Relaxed surfaces of CsB24Ti24N8O8 (P-6m2)

Miller indices refer to the conventional cell with roughly a = 6.0 Å, c = 21.6 Å. A slab's termination, or an adsorbate's site, needn't be the most stable one. Unless it was free, the lattice is the bulk crystal's, which may come from another functional.

A (0001) slab (48 B, 2 Cs, 16 N, 16 O and 48 Ti atoms), relaxed in r2SCAN+rVV10:
130
Lattice="6.0003 0 0 0 10.3929 0 0 0 38.0606" pbc="T T F"
Cs 0 0.001 8.451
O 0 1.711 10.756
O 3 1.717 10.769
O 1.5 4.324 10.765
O 4.501 4.324 10.765
O 0 6.943 10.764
O 3 6.94 10.762
O 1.491 9.538 10.752
O 4.509 9.538 10.752
Ti 0 3.461 11.723
Ti 3 3.463 11.711
Ti 1.498 6.06 11.706
Ti 4.502 6.06 11.706
Ti 3 8.665 11.716
Ti 1.511 0.875 11.79
Ti 4.49 0.875 11.79
Ti 0 8.647 11.788
N 0 0 12.939
N 1.5 2.605 12.921
N 4.5 2.605 12.921
N 0 5.198 12.904
N 3 5.197 12.903
N 1.506 7.791 12.917
N 4.494 7.791 12.917
N 3 10.385 12.932
Ti 0 1.733 14.191
Ti 3 1.735 14.189
Ti 1.5 4.331 14.176
Ti 4.501 4.331 14.176
Ti 0 6.925 14.18
Ti 3 6.929 14.173
Ti 1.501 9.525 14.189
Ti 4.499 9.525 14.189
B 0 0 15.837
B 3 0 15.836
B 1.5 0.867 15.806
B 4.5 0.867 15.806
B 1.5 2.599 15.833
B 4.5 2.599 15.833
B 0 3.466 15.8
B 3 3.466 15.8
B 0 5.196 15.827
B 3 5.196 15.826
B 1.5 6.062 15.797
B 4.5 6.062 15.797
B 1.5 7.794 15.831
B 4.5 7.794 15.831
B 0 8.659 15.804
B 3 8.66 15.803
Ti 0 1.733 17.418
Ti 3 1.732 17.418
Ti 1.5 4.331 17.415
Ti 4.5 4.331 17.415
Ti 0 6.928 17.416
Ti 3 6.928 17.416
Ti 1.5 9.526 17.419
Ti 4.5 9.526 17.419
B 0 0 19.032
B 3 0 19.032
B 1.5 0.866 19.032
B 4.5 0.866 19.032
B 1.5 2.598 19.03
B 4.5 2.598 19.03
B 0 3.465 19.03
B 3 3.465 19.029
B 0 5.196 19.029
B 3 5.196 19.028
B 1.5 6.063 19.029
B 4.5 6.063 19.029
B 1.5 7.795 19.03
B 4.5 7.795 19.03
B 0 8.661 19.031
B 3 8.661 19.031
Ti 0 1.732 20.645
Ti 3 1.732 20.645
Ti 1.5 4.329 20.641
Ti 4.5 4.329 20.641
Ti 0 6.929 20.642
Ti 3 6.929 20.643
Ti 1.5 9.528 20.646
Ti 4.5 9.528 20.646
B 0 0 22.234
B 3 0 22.233
B 1.5 2.598 22.229
B 4.5 2.598 22.229
B 0 5.197 22.224
B 3 5.196 22.224
B 1.5 7.795 22.228
B 4.5 7.795 22.228
B 1.5 0.865 22.264
B 4.501 0.865 22.264
B 0 3.463 22.257
B 3 3.463 22.257
B 1.5 6.063 22.254
B 4.5 6.063 22.254
B 0 8.662 22.261
B 3 8.662 22.261
Ti 0 1.732 23.888
Ti 3 1.728 23.88
Ti 1.499 4.328 23.872
Ti 4.501 4.328 23.872
Ti 0 6.931 23.871
Ti 3 6.93 23.87
Ti 1.5 9.528 23.885
Ti 4.5 9.528 23.885
N 1.494 2.595 25.144
N 4.506 2.595 25.144
N 0 5.188 25.129
N 3 5.196 25.122
N 1.5 7.801 25.14
N 4.5 7.801 25.14
N 0 0 25.158
N 3 0.001 25.156
Ti 0 3.468 26.344
Ti 3 3.451 26.273
Ti 1.49 6.072 26.271
Ti 4.511 6.072 26.271
Ti 0 8.66 26.35
Ti 3 8.658 26.338
Ti 1.502 0.863 26.355
Ti 4.499 0.863 26.355
O 0 1.743 27.299
O 3 1.746 27.296
O 1.509 4.341 27.309
O 4.492 4.341 27.309
O 0 6.914 27.291
O 3 6.908 27.304
O 1.501 9.521 27.296
O 4.5 9.521 27.296
Cs 3 5.198 29.61

A (10-12) slab (72 B, 3 Cs, 24 N, 24 O and 72 Ti atoms), relaxed in r2SCAN+rVV10 with the first 128 atoms held:
195
Lattice="6.0003 0 0 0 24.0429 0 0 0 34.196" pbc="T T F"
B 0 18.802 12.549
B 3 18.802 12.549
O 1.507 9.474 12.876
O 4.494 9.474 12.876
O 0 3.711 13.007
O 3 3.703 12.995
N 0 11.792 13.036
N 3 11.798 13.034
Ti 1.508 2.444 13.347
Ti 4.493 2.444 13.347
B 1.5 18.427 13.33
B 4.5 18.427 13.33
Ti 0 16.599 13.414
Ti 3 16.599 13.414
B 1.5 14.768 13.497
B 4.5 14.768 13.497
N 0 1.013 13.627
N 3 1.016 13.633
B 0 21.712 13.944
B 3 21.712 13.944
Ti 1.501 23.546 13.864
Ti 4.499 23.546 13.864
Ti 0 9.954 14.071
Ti 3 9.991 14.098
B 0 14.421 14.291
B 3 14.421 14.291
Ti 1.499 12.559 14.36
Ti 4.501 12.559 14.36
B 1.5 21.31 14.712
B 4.5 21.31 14.712
Ti 0 19.507 14.808
Ti 3 19.507 14.808
B 1.5 17.678 14.892
B 4.5 17.678 14.892
O 0 8.346 15.229
O 3 8.36 15.227
O 1.494 2.592 15.34
O 4.507 2.592 15.34
N 1.496 10.672 15.373
N 4.505 10.672 15.373
Ti 0 1.315 15.702
Ti 3 1.36 15.714
Cs 0 5.283 15.673
B 0 17.304 15.673
B 3 17.304 15.673
B 0 13.645 15.84
B 3 13.645 15.84
Ti 1.5 15.475 15.757
Ti 4.5 15.475 15.757
N 1.504 23.939 15.969
N 4.496 23.939 15.969
Ti 0 22.42 16.205
Ti 3 22.424 16.205
B 1.5 20.589 16.287
B 4.5 20.589 16.287
Ti 1.508 8.874 16.429
Ti 4.493 8.874 16.429
B 1.5 13.298 16.634
B 4.5 13.298 16.634
Ti 0 11.436 16.701
Ti 3 11.44 16.704
B 0 20.187 17.055
B 3 20.187 17.055
B 0 16.555 17.235
B 3 16.555 17.235
Ti 1.5 18.384 17.151
Ti 4.5 18.384 17.151
O 1.494 7.227 17.562
O 4.507 7.227 17.562
O 0 1.457 17.681
O 3 1.464 17.693
N 3 9.545 17.722
N 0 9.552 17.72
Ti 1.493 0.198 18.033
Ti 4.508 0.198 18.033
B 1.5 16.181 18.016
B 4.5 16.181 18.016
Ti 0 14.352 18.1
Ti 3 14.352 18.1
B 1.5 12.522 18.183
B 4.5 12.522 18.183
N 0 22.812 18.319
N 3 22.81 18.312
Ti 1.499 21.3 18.55
Ti 4.501 21.3 18.55
B 0 19.466 18.63
B 3 19.466 18.63
Ti 0 7.745 18.784
Ti 3 7.708 18.757
Ti 1.501 10.313 19.045
Ti 4.499 10.313 19.045
B 0 12.175 18.977
B 3 12.175 18.977
B 1.5 19.064 19.398
B 4.5 19.064 19.398
Ti 0 17.261 19.494
Ti 3 17.261 19.494
B 1.5 15.432 19.578
B 4.5 15.432 19.578
O 0 6.114 19.913
O 3 6.099 19.915
O 1.507 0.346 20.026
O 4.494 0.346 20.026
N 1.504 8.426 20.058
N 4.496 8.426 20.058
Cs 3 3.036 20.359
Ti 1.5 13.229 20.443
Ti 4.5 13.229 20.443
B 0 15.058 20.359
B 3 15.058 20.359
Ti 3 23.112 20.388
Ti 0 23.156 20.399
B 0 11.399 20.526
B 3 11.399 20.526
N 1.496 21.692 20.655
N 4.505 21.692 20.655
Ti 0 20.178 20.891
Ti 3 20.173 20.89
B 1.5 18.343 20.973
B 4.5 18.343 20.973
Ti 1.493 6.628 21.115
Ti 4.508 6.628 21.115
B 1.5 11.052 21.32
B 4.5 11.052 21.32
Ti 0 9.194 21.39
Ti 3 9.19 21.387
B 0 17.941 21.741
B 3 17.941 21.741
O 1.502 12.113 8.385
O 4.498 12.113 8.385
Ti 0 12.203 9.448
Ti 3 12.194 9.454
O 3 10.629 10.477
O 0 10.652 10.475
O 1.509 4.601 10.609
O 4.491 4.601 10.609
N 1.502 12.999 10.835
N 4.499 12.999 10.835
Cs 3 7.376 11.043
Ti 3 3.536 11.112
Ti 0 3.615 11.114
N 1.5 2.068 11.292
N 4.5 2.068 11.292
Ti 0 0.617 11.621
Ti 3 0.605 11.621
B 1.5 22.926 11.645
B 4.501 22.926 11.645
Ti 1.493 11.125 11.783
Ti 4.507 11.125 11.783
Ti 0 13.598 12.082
Ti 3 13.599 12.081
B 0 22.379 12.215
B 3 22.377 12.214
Ti 1.5 20.601 12.5
Ti 4.501 20.601 12.5
Ti 1.5 16.14 21.822
Ti 4.5 16.14 21.822
B 0 14.318 21.949
B 3 14.318 21.95
N 3 7.146 22.439
N 0 7.151 22.438
O 0 23.213 22.377
O 3 23.213 22.375
Ti 1.501 21.892 22.6
Ti 4.499 21.892 22.6
Ti 0 12.108 22.774
Ti 3 12.108 22.774
B 1.5 13.952 22.753
B 4.5 13.952 22.753
B 1.5 10.276 22.877
B 4.5 10.276 22.877
Ti 1.5 19.069 23.127
Ti 4.5 19.069 23.127
N 0 20.553 23.066
N 3 20.553 23.066
B 0 17.264 23.449
B 3 17.264 23.449
Ti 1.502 8.066 23.561
Ti 4.499 8.066 23.561
B 0 9.904 23.681
B 3 9.903 23.68
B 1.5 16.776 24.062
B 4.5 16.776 24.062
Ti 0 15.056 24.16
Ti 3 15.056 24.161
B 1.5 13.222 24.41
B 4.5 13.222 24.41
B 0 12.736 25.021
B 3 12.737 25.021
Ti 1.5 11.041 25.101
Ti 4.5 11.041 25.101
B 0 9.069 25.272
B 3 9.069 25.27
B 1.5 8.822 25.695
B 4.5 8.822 25.695

A (10-11) slab (72 B, 3 Cs, 24 N, 24 O and 72 Ti atoms), relaxed in r2SCAN+rVV10 with the first 132 atoms held:
195
Lattice="6.0003 0 0 3.0002 22.2946 0 0 0 35.1493" pbc="T T F"
B 3 0.687 12.544
B 6 0.687 12.544
Ti 1.508 4.855 12.649
Ti 4.493 4.855 12.649
B 3 16.33 12.731
B 6 16.33 12.731
N 4.505 13.325 12.899
N 7.496 13.325 12.899
Ti 4.5 21.239 13.017
Ti 7.5 21.239 13.017
N 3 3.519 13.228
N 6 3.515 13.222
O 3 11.034 13.243
O 6 11.02 13.248
B 3 19.468 13.484
B 6 19.468 13.484
B 4.5 16.158 13.581
B 7.501 16.158 13.581
Ti 1.501 2.089 13.772
Ti 4.499 2.089 13.772
Ti 3 14.356 14.039
Ti 6 14.352 14.037
B 3 0.313 14.236
B 6 0.312 14.236
Cs 6 8.119 14.326
Ti 4.493 11.789 14.31
Ti 7.508 11.789 14.31
B 4.5 19.267 14.326
B 7.5 19.267 14.326
O 1.494 5.419 14.565
O 4.507 5.419 14.565
Ti 3 17.496 14.792
Ti 6 17.496 14.792
B 1.5 0.081 15.071
B 4.5 0.081 15.071
Ti 6 4.247 15.188
Ti 3 4.292 15.19
B 4.5 15.724 15.258
B 7.5 15.724 15.258
N 3 12.718 15.433
N 6 12.724 15.429
Ti 3 20.633 15.544
Ti 6 20.633 15.544
N 1.504 2.915 15.748
N 4.496 2.915 15.748
O 1.494 10.418 15.764
O 4.507 10.418 15.764
B 4.5 18.863 16.01
B 7.5 18.863 16.01
B 3 15.552 16.107
B 6 15.552 16.107
Ti 3 1.484 16.297
Ti 6 1.479 16.297
Ti 4.499 13.746 16.566
Ti 7.501 13.746 16.566
Ti 3 11.139 16.831
Ti 6 11.18 16.85
B 4.5 22.001 16.763
B 7.5 22.001 16.763
B 3 18.661 16.853
B 6 18.661 16.853
O 3 4.811 17.103
O 6 4.801 17.093
Ti 4.5 16.891 17.319
Ti 7.501 16.891 17.319
B 3 21.77 17.598
B 6 21.77 17.598
Ti 1.493 3.644 17.702
Ti 4.508 3.644 17.702
B 3 15.119 17.785
B 6 15.119 17.785
N 4.496 12.114 17.953
N 7.505 12.114 17.953
Ti 4.5 20.028 18.071
Ti 7.501 20.028 18.071
N 3 2.304 18.276
N 6 2.308 18.282
O 3 9.809 18.301
O 6 9.823 18.297
B 3 18.257 18.537
B 6 18.257 18.537
B 4.5 14.946 18.634
B 7.5 14.946 18.634
Ti 1.499 0.878 18.825
Ti 4.501 0.878 18.825
Ti 3 13.14 19.091
Ti 6 13.144 19.093
B 3 21.396 19.289
B 6 21.396 19.289
Cs 3 6.908 19.379
Ti 1.493 10.578 19.364
Ti 4.508 10.578 19.364
B 4.5 18.055 19.379
B 7.501 18.055 19.379
O 1.507 4.208 19.619
O 4.494 4.208 19.619
Ti 3 16.285 19.845
Ti 6 16.285 19.846
B 4.5 21.164 20.125
B 7.5 21.164 20.125
Ti 3 3.035 20.241
Ti 6 3.081 20.243
B 4.5 14.513 20.311
B 7.5 14.513 20.311
N 3 11.512 20.483
N 6 11.506 20.487
Ti 3 19.422 20.597
Ti 6 19.422 20.597
N 1.496 1.704 20.801
N 4.505 1.704 20.801
O 1.507 9.206 20.817
O 4.494 9.206 20.817
B 4.5 17.652 21.064
B 7.5 17.652 21.064
B 3 14.341 21.161
B 6 14.341 21.161
Ti 3 0.268 21.35
Ti 6 0.273 21.35
Ti 4.501 12.535 21.619
Ti 7.499 12.535 21.619
B 4.5 20.79 21.816
B 7.5 20.79 21.816
Ti 6 9.927 21.884
Ti 3 9.969 21.903
B 3 17.45 21.906
B 6 17.45 21.906
O 3 3.59 22.146
O 6 3.6 22.156
Ti 4.5 15.68 22.372
Ti 7.5 15.68 22.372
B 3 20.559 22.651
B 6 20.559 22.651
O 6 12.692 8.284
O 3 12.402 8.357
Ti 4.487 12.952 9.33
Ti 7.514 12.952 9.33
O 1.509 6.339 9.462
O 4.491 6.339 9.462
Cs 3 9.152 9.494
Ti 3 5.438 10.205
Ti 6 5.509 10.195
N 3 14.041 10.427
N 6 14.015 10.515
N 1.499 4.035 10.719
N 4.502 4.035 10.719
O 4.501 11.627 10.655
O 7.499 11.627 10.655
Ti 3 2.702 11.354
Ti 6 2.713 11.351
Ti 4.502 14.877 11.582
Ti 7.499 14.877 11.582
B 1.5 1.02 11.773
B 4.501 1.02 11.773
Ti 3 12.421 11.838
Ti 6 12.379 11.816
O 3 6.058 11.972
O 6 6.072 11.984
Ti 4.5 18.082 12.393
Ti 7.501 18.082 12.393
Ti 1.5 2.335 22.652
Ti 4.5 2.335 22.652
B 3 13.89 22.85
B 6 13.888 22.849
N 1.498 10.751 23.064
N 4.502 10.751 23.064
Ti 4.5 18.831 23.107
Ti 7.501 18.831 23.107
N 3 1.125 23.384
N 6 1.125 23.385
B 3 17.067 23.619
B 6 17.068 23.619
B 4.5 13.68 23.702
B 7.5 13.68 23.702
Ti 4.5 21.982 23.758
Ti 7.5 21.982 23.758
Ti 3 11.868 23.982
Ti 6 11.862 23.976
B 3 20.303 24.444
B 6 20.303 24.444
B 4.5 16.886 24.488
B 7.5 16.886 24.488
Ti 3 15.066 24.917
Ti 6 15.066 24.917
B 4.5 19.975 25.143
B 7.5 19.975 25.143
B 4.5 13.149 25.413
B 7.5 13.149 25.413
Ti 3 18.345 25.6
Ti 6 18.346 25.6
B 6 13.049 25.916
B 3 13.052 25.918
B 4.5 16.53 26.255
B 7.5 16.53 26.255
B 3 16.353 26.749
B 6 16.354 26.748

A (10-13) slab (72 B, 3 Cs, 24 N, 24 O and 72 Ti atoms), relaxed in r2SCAN+rVV10 with the first 126 atoms held:
195
Lattice="6.0003 0 0 3.0002 26.7035 0 0 0 33.4082" pbc="T T F"
N 3 9.612 12.973
N 6 9.605 12.974
B 4.5 20.728 13.499
B 7.5 20.728 13.499
O 1.494 0.144 13.627
O 4.507 0.144 13.627
Ti 3 7.646 13.703
Ti 6 7.614 13.67
B 3 16.591 13.724
B 6 16.591 13.724
Ti 3 22.545 13.739
Ti 6 22.549 13.74
N 4.505 24.082 13.774
N 7.496 24.082 13.774
Ti 3 25.527 13.76
Ti 6 25.568 13.779
B 1.5 12.454 13.95
B 4.5 12.454 13.95
Ti 4.5 18.406 13.963
Ti 7.501 18.406 13.963
Ti 3 14.271 14.189
Ti 6 14.271 14.189
B 3 20.198 14.184
B 6 20.198 14.185
Cs 6 2.734 14.428
Ti 1.499 10.128 14.411
Ti 4.501 10.128 14.411
B 4.5 16.086 14.428
B 7.501 16.086 14.428
O 3 5.842 14.529
O 6 5.827 14.528
B 3 11.973 14.67
B 6 11.973 14.67
N 1.496 8.092 15.077
N 4.505 8.092 15.077
B 3 19.212 15.609
B 6 19.212 15.608
O 3 25.318 15.733
O 6 25.324 15.746
Ti 1.508 6.137 15.802
Ti 4.493 6.137 15.802
B 4.5 15.074 15.834
B 7.5 15.074 15.834
Ti 4.499 21.032 15.851
Ti 7.501 21.032 15.851
N 3 22.561 15.889
N 6 22.56 15.882
Ti 4.493 24.017 15.859
Ti 7.508 24.017 15.859
B 3 10.937 16.059
B 6 10.937 16.059
Ti 3 16.89 16.072
Ti 6 16.889 16.072
Ti 1.5 12.754 16.299
Ti 4.5 12.754 16.299
B 4.5 18.681 16.294
B 7.5 18.681 16.294
Ti 3 8.615 16.523
Ti 6 8.612 16.519
B 3 14.569 16.537
B 6 14.569 16.537
O 1.494 4.317 16.628
O 4.507 4.317 16.628
B 1.5 10.456 16.78
B 4.5 10.456 16.78
N 3 6.571 17.193
N 6 6.578 17.192
B 4.5 17.695 17.718
B 7.5 17.695 17.718
O 4.507 23.814 17.846
O 7.494 23.814 17.846
Ti 3 4.581 17.889
Ti 6 4.612 17.922
B 3 13.558 17.943
B 6 13.558 17.943
Ti 3 19.516 17.959
Ti 6 19.512 17.958
N 4.496 21.048 17.993
N 7.505 21.048 17.993
Ti 3 22.535 17.998
Ti 6 22.493 17.979
B 1.5 9.42 18.169
B 4.5 9.42 18.169
Ti 4.5 15.373 18.182
Ti 7.5 15.373 18.182
Ti 3 11.237 18.408
Ti 6 11.237 18.408
B 3 17.165 18.404
B 6 17.165 18.403
Ti 1.501 7.094 18.63
Ti 4.499 7.094 18.63
B 1.5 13.052 18.647
B 4.5 13.052 18.647
Cs 6 26.404 18.647
O 3 2.794 18.747
O 6 2.808 18.748
B 3 8.94 18.889
B 6 8.939 18.889
N 1.504 5.059 19.296
N 4.496 5.059 19.296
B 3 16.178 19.827
B 6 16.178 19.828
Ti 1.493 3.103 20.021
Ti 4.508 3.103 20.021
O 3 22.29 19.965
O 6 22.285 19.952
B 1.5 12.041 20.053
B 4.5 12.041 20.053
Ti 4.501 17.998 20.07
Ti 7.499 17.998 20.07
N 3 19.526 20.101
N 6 19.527 20.108
Ti 4.508 20.984 20.078
Ti 7.493 20.984 20.078
B 3 7.903 20.278
B 6 7.904 20.278
Ti 3 13.856 20.291
Ti 6 13.856 20.291
Ti 1.5 9.72 20.518
Ti 4.5 9.72 20.518
B 4.5 15.648 20.513
B 7.501 15.648 20.513
Ti 3 5.578 20.738
Ti 6 5.581 20.742
B 3 11.535 20.756
B 6 11.535 20.756
O 1.502 10.671 8.443
O 4.498 10.671 8.443
Ti 3 10.599 9.524
Ti 6 10.6 9.513
Cs 3 5.974 10.281
O 3 8.873 10.257
O 6 8.891 10.261
N 1.503 11.169 11.003
N 4.497 11.169 11.003
Ti 1.487 9.172 11.642
Ti 4.513 9.172 11.642
Ti 3 11.547 12.345
Ti 6 11.541 12.344
O 1.515 7.29 12.389
O 4.486 7.29 12.389
B 1.5 7.422 20.997
B 4.5 7.422 20.997
N 3 3.38 21.413
N 6 3.385 21.413
B 4.5 14.634 21.94
B 7.5 14.634 21.94
O 4.501 20.741 22.083
O 7.499 20.741 22.083
B 3 10.519 22.191
B 6 10.519 22.191
Ti 3 16.421 22.152
Ti 6 16.422 22.153
N 4.5 17.988 22.204
N 7.5 17.988 22.204
Ti 3 19.524 22.262
Ti 6 19.528 22.271
B 1.5 6.381 22.394
B 4.5 6.381 22.394
Ti 1.5 12.326 22.389
Ti 4.5 12.326 22.389
Ti 3 8.199 22.615
Ti 6 8.199 22.615
B 3 14.1 22.637
B 6 14.1 22.637
Ti 1.502 4.084 22.68
Ti 4.499 4.084 22.68
B 1.5 10.015 22.917
B 4.5 10.015 22.917
B 3 5.872 23.119
B 6 5.872 23.12
Ti 4.499 17.821 24.142
Ti 7.501 17.821 24.142
B 3 13.139 24.193
B 6 13.139 24.194
Ti 4.501 14.966 24.186
Ti 7.5 14.966 24.186
O 3 19.165 24.166
O 6 19.166 24.169
B 1.5 9.003 24.421
B 4.5 9.003 24.421
N 3 16.433 24.37
N 6 16.433 24.37
B 3 4.769 24.538
B 6 4.769 24.54
Ti 3 10.845 24.5
Ti 6 10.845 24.5
Ti 1.5 6.737 24.719
Ti 4.5 6.737 24.719
B 1.5 12.553 24.709
B 4.5 12.553 24.709
B 1.5 4.45 24.913
B 4.5 4.45 24.913
B 3 8.419 24.937
B 6 8.419 24.937

A (10-12) slab (72 B, 3 Cs, 24 N, 24 O and 72 Ti atoms), relaxed in r2SCAN+rVV10 with the first 116 atoms held:
195
Lattice="6.0003 0 0 0 24.0429 0 0 0 33.3189" pbc="T T F"
B 0 18.802 12.549
B 3 18.802 12.549
O 1.507 9.474 12.876
O 4.494 9.474 12.876
O 0 3.711 13.007
O 3 3.703 12.995
N 0 11.792 13.036
N 3 11.798 13.034
Ti 1.508 2.444 13.347
Ti 4.493 2.444 13.347
B 1.5 18.427 13.33
B 4.5 18.427 13.33
Ti 0 16.599 13.414
Ti 3 16.599 13.414
B 1.5 14.768 13.497
B 4.5 14.768 13.497
N 0 1.013 13.627
N 3 1.016 13.633
B 0 21.712 13.944
B 3 21.712 13.944
Ti 1.501 23.546 13.864
Ti 4.499 23.546 13.864
Ti 0 9.954 14.071
Ti 3 9.991 14.098
B 0 14.421 14.291
B 3 14.421 14.291
Ti 1.499 12.559 14.36
Ti 4.501 12.559 14.36
B 1.5 21.31 14.712
B 4.5 21.31 14.712
Ti 0 19.507 14.808
Ti 3 19.507 14.808
B 1.5 17.678 14.892
B 4.5 17.678 14.892
O 0 8.346 15.229
O 3 8.36 15.227
O 1.494 2.592 15.34
O 4.507 2.592 15.34
N 1.496 10.672 15.373
N 4.505 10.672 15.373
Ti 0 1.315 15.702
Ti 3 1.36 15.714
Cs 0 5.283 15.673
B 0 17.304 15.673
B 3 17.304 15.673
B 0 13.645 15.84
B 3 13.645 15.84
Ti 1.5 15.475 15.757
Ti 4.5 15.475 15.757
N 1.504 23.939 15.969
N 4.496 23.939 15.969
Ti 0 22.42 16.205
Ti 3 22.424 16.205
B 1.5 20.589 16.287
B 4.5 20.589 16.287
Ti 1.508 8.874 16.429
Ti 4.493 8.874 16.429
B 1.5 13.298 16.634
B 4.5 13.298 16.634
Ti 0 11.436 16.701
Ti 3 11.44 16.704
B 0 20.187 17.055
B 3 20.187 17.055
B 0 16.555 17.235
B 3 16.555 17.235
Ti 1.5 18.384 17.151
Ti 4.5 18.384 17.151
O 1.494 7.227 17.562
O 4.507 7.227 17.562
O 0 1.457 17.681
O 3 1.464 17.693
N 3 9.545 17.722
N 0 9.552 17.72
Ti 1.493 0.198 18.033
Ti 4.508 0.198 18.033
B 1.5 16.181 18.016
B 4.5 16.181 18.016
Ti 0 14.352 18.1
Ti 3 14.352 18.1
B 1.5 12.522 18.183
B 4.5 12.522 18.183
N 0 22.812 18.319
N 3 22.81 18.312
Ti 1.499 21.3 18.55
Ti 4.501 21.3 18.55
B 0 19.466 18.63
B 3 19.466 18.63
Ti 0 7.745 18.784
Ti 3 7.708 18.757
Ti 1.501 10.313 19.045
Ti 4.499 10.313 19.045
B 0 12.175 18.977
B 3 12.175 18.977
B 1.5 19.064 19.398
B 4.5 19.064 19.398
Ti 0 17.261 19.494
Ti 3 17.261 19.494
B 1.5 15.432 19.578
B 4.5 15.432 19.578
O 0 6.114 19.913
O 3 6.099 19.915
O 1.507 0.346 20.026
O 4.494 0.346 20.026
N 1.504 8.426 20.058
N 4.496 8.426 20.058
Cs 3 3.036 20.359
Ti 1.5 13.229 20.443
Ti 4.5 13.229 20.443
B 0 15.058 20.359
B 3 15.058 20.359
Ti 3 23.112 20.388
Ti 0 23.156 20.399
B 0 11.399 20.526
B 3 11.399 20.526
N 1.496 21.692 20.655
N 4.505 21.692 20.655
O 1.502 11.927 8.353
O 4.499 11.927 8.353
Ti 0 12.074 9.414
Ti 3 12.069 9.416
O 3 10.542 10.514
O 0 10.56 10.514
O 1.509 4.599 10.606
O 4.491 4.599 10.606
N 1.502 12.849 10.769
N 4.499 12.849 10.769
Cs 3 7.41 10.997
Ti 3 3.545 11.112
Ti 0 3.612 11.115
N 1.499 2.069 11.294
N 4.501 2.069 11.294
B 0 15.815 11.359
B 3 15.818 11.36
Ti 0 0.616 11.62
Ti 3 0.606 11.621
B 1.5 22.93 11.649
B 4.501 22.93 11.649
Ti 1.494 11.123 11.776
Ti 4.506 11.123 11.776
B 1.5 15.576 11.851
B 4.5 15.576 11.851
Ti 0 13.638 11.98
Ti 3 13.636 11.979
B 0 22.378 12.219
B 3 22.377 12.218
Ti 1.5 20.591 12.503
Ti 4.501 20.591 12.503
Ti 0 20.138 20.88
Ti 3 20.134 20.88
B 1.5 18.326 20.982
B 4.5 18.326 20.982
Ti 1.491 6.805 21.108
Ti 4.51 6.805 21.108
B 1.5 11.063 21.311
B 4.5 11.063 21.311
Ti 0 9.237 21.398
Ti 3 9.235 21.396
Ti 1.5 16.131 21.83
Ti 4.5 16.131 21.83
B 0 17.927 21.764
B 3 17.927 21.764
B 0 14.321 21.95
B 3 14.321 21.95
O 0 23.201 22.376
O 3 23.201 22.374
N 0 7.274 22.452
N 3 7.269 22.452
Ti 1.501 21.878 22.593
Ti 4.499 21.878 22.593
Ti 0 12.107 22.772
Ti 3 12.107 22.772
B 1.5 13.952 22.751
B 4.5 13.952 22.751
B 1.5 10.306 22.891
B 4.5 10.306 22.891
Ti 1.5 19.06 23.132
Ti 4.5 19.06 23.132
N 0 20.542 23.059
N 3 20.542 23.059
B 0 17.258 23.466
B 3 17.258 23.466
Ti 1.501 8.133 23.56
Ti 4.5 8.133 23.56
B 0 9.925 23.691
B 3 9.924 23.69
B 1.5 16.767 24.075
B 4.5 16.767 24.075
Ti 0 15.048 24.161
Ti 3 15.047 24.161
B 1.5 13.215 24.406
B 4.5 13.215 24.406
B 0 12.718 25.019
B 3 12.718 25.019
Ti 1.5 11.056 25.052
Ti 4.5 11.056 25.052
